Relaxed surfaces of Ag3CuSi2Te6 (P1)

Miller indices refer to the conventional cell with roughly a = 7.6 Å, b = 7.6 Å, c = 7.3 Å, alpha = 97.9°, beta = 97.8°, gamma = 121.7°. A slab's termination, or an adsorbate's site, needn't be the most stable one. Unless it was free, the lattice is the bulk crystal's, which may come from another functional.

A (010) slab (6 Ag, 2 Cu, 4 Si and 12 Te atoms), relaxed in r2SCAN+rVV10 with the first 10 atoms held:
24
Lattice="7.4522 0 0 -1.1769 7.4595 0 0 0 26.3198" pbc="T T F"
Si 4.95 3.593 11.179
Te 3.636 5.863 11.182
Te -0.101 4.145 12.038
Ag 1.303 1.811 12.387
Te 3.964 2.106 12.931
Cu 3.893 7.306 13.389
Te 0.018 0.211 14.211
Ag 0.089 5.262 14.624
Te 2.706 5.852 15.124
Ag 3.636 3.258 15.43
Te 1.637 4.881 7.756
Cu -0.309 3.557 8.249
Ag 2.217 2.383 8.604
Te 5.05 2.506 8.866
Ag 6.123 0.201 9.739
Te 1.328 0.3 10.022
Si 1.233 5.498 10.181
Te 6.258 3.561 16.292
Si -0.017 1.364 16.453
Te 2.37 1.743 17.362
Si 2.537 6.94 17.397
Ag -0.643 5.561 18.085
Te 6.109 0.114 18.245
Te 1.822 5.494 19.202

A (011) slab (9 Ag, 3 Cu, 6 Si and 18 Te atoms), relaxed in r2SCAN+rVV10 with the first 14 atoms held:
36
Lattice="7.5517 0 0 -2.7117 11.1462 0 0 0 27.1615" pbc="T T F"
Cu 0.219 8.136 11.287
Te 4.11 4.953 11.787
Te -1.032 10.263 11.954
Ag 3.813 10.004 12.494
Ag 1.586 4.297 12.646
Te 5.225 1.186 13.273
Te 0.206 6.573 13.32
Si 2.778 0.399 13.795
Ag 5.184 6.089 14.138
Te 1.463 2.374 14.583
Te 3.711 8.296 14.684
Si 1.354 7.752 15.192
Cu 6.61 2.013 15.374
Te 0.237 9.977 15.874
Te 2.788 5.65 7.901
Cu 3.488 3.437 8.579
Te -1.339 7.776 9.177
Te 4.342 1.276 9.254
Ag 0.55 5.889 9.489
Si 4.036 6.73 9.802
Ag 4.174 11.116 10.008
Ag 1.81 1.331 10.348
Te 2.563 8.711 10.34
Te 0.021 3.322 10.371
Si 5.243 2.732 11.121
Te 5.256 4.112 16.013
Ag 2.624 3.51 16.904
Ag 5.324 8.979 16.851
Ag 4.357 0.834 17.312
Te 1.31 6.205 17.257
Te 7.061 0.434 17.417
Si -1.143 5.509 17.811
Si 0.776 2.301 18.458
Te 5.096 7.239 18.89
Te 3.055 2.168 19.308
Te -0.565 3.955 19.735

A (-213) slab (15 Ag, 5 Cu, 10 Si and 30 Te atoms), relaxed in r2SCAN+rVV10 with the first 12 atoms held:
60
Lattice="12.9544 0 0 -4.1551 12.3348 0 0 0 23.336" pbc="T T F"
Te 2.776 3.881 11.506
Si 0.603 2.49 11.606
Si 9.217 8.607 11.619
Ag 0.724 8.677 11.623
Te 3.04 10.209 11.634
Ag 9.267 2.236 11.679
Te 11.478 3.863 11.697
Cu 4.987 8.416 11.738
Ag 5.124 2.338 11.783
Te 7.203 4.075 11.809
Te 7.077 9.888 11.756
Te -1.689 10.025 11.83
Te 6.607 3.696 6.743
Te -1.343 9.951 6.775
Te 7.596 10.135 7.224
Te 2.673 4.083 7.374
Te 10.631 4.271 7.374
Te 3.109 10.353 7.478
Cu 4.708 2.658 8.025
Ag 0.841 9.014 8.104
Si 8.54 3.222 8.171
Ag 0.117 3.336 8.237
Si 9.707 9.334 8.154
Ag 5.389 9.258 8.62
Ag 6.857 4.828 9.241
Te 8.97 0.975 9.318
Ag -1.631 11.124 9.276
Si 2.732 5.462 9.422
Te 4.695 0.657 9.53
Te 9.493 7.155 9.524
Si 2.736 11.748 9.462
Te 0.542 0.971 9.62
Cu -1.457 5.32 9.564
Te 0.621 6.806 9.602
Ag 7.17 11.58 9.586
Te 4.882 6.758 9.722
Te 0.653 1.087 13.74
Te 9.342 6.967 13.67
Si 7.086 5.673 13.757
Si 2.928 11.728 13.766
Te 4.86 0.547 13.885
Te 9.245 0.617 13.927
Ag 2.999 5.269 13.908
Te 0.741 7.013 13.91
Te 5.05 7.138 13.952
Cu -0.779 10.796 14.103
Ag -1.273 5.063 14.176
Ag 7.375 11.181 14.213
Ag 4.745 3.13 14.992
Cu 9.118 2.78 15.164
Si 0.633 9.116 15.155
Si 0.312 3.081 15.274
Ag 9.052 9.032 15.442
Ag 6.114 8.938 15.642
Te 2.953 10.02 15.636
Te 7.164 4.251 15.79
Te 2.375 3.932 16.264
Te 11.167 3.563 16.437
Te -1.348 9.827 16.389
Te 7.576 10.747 16.898
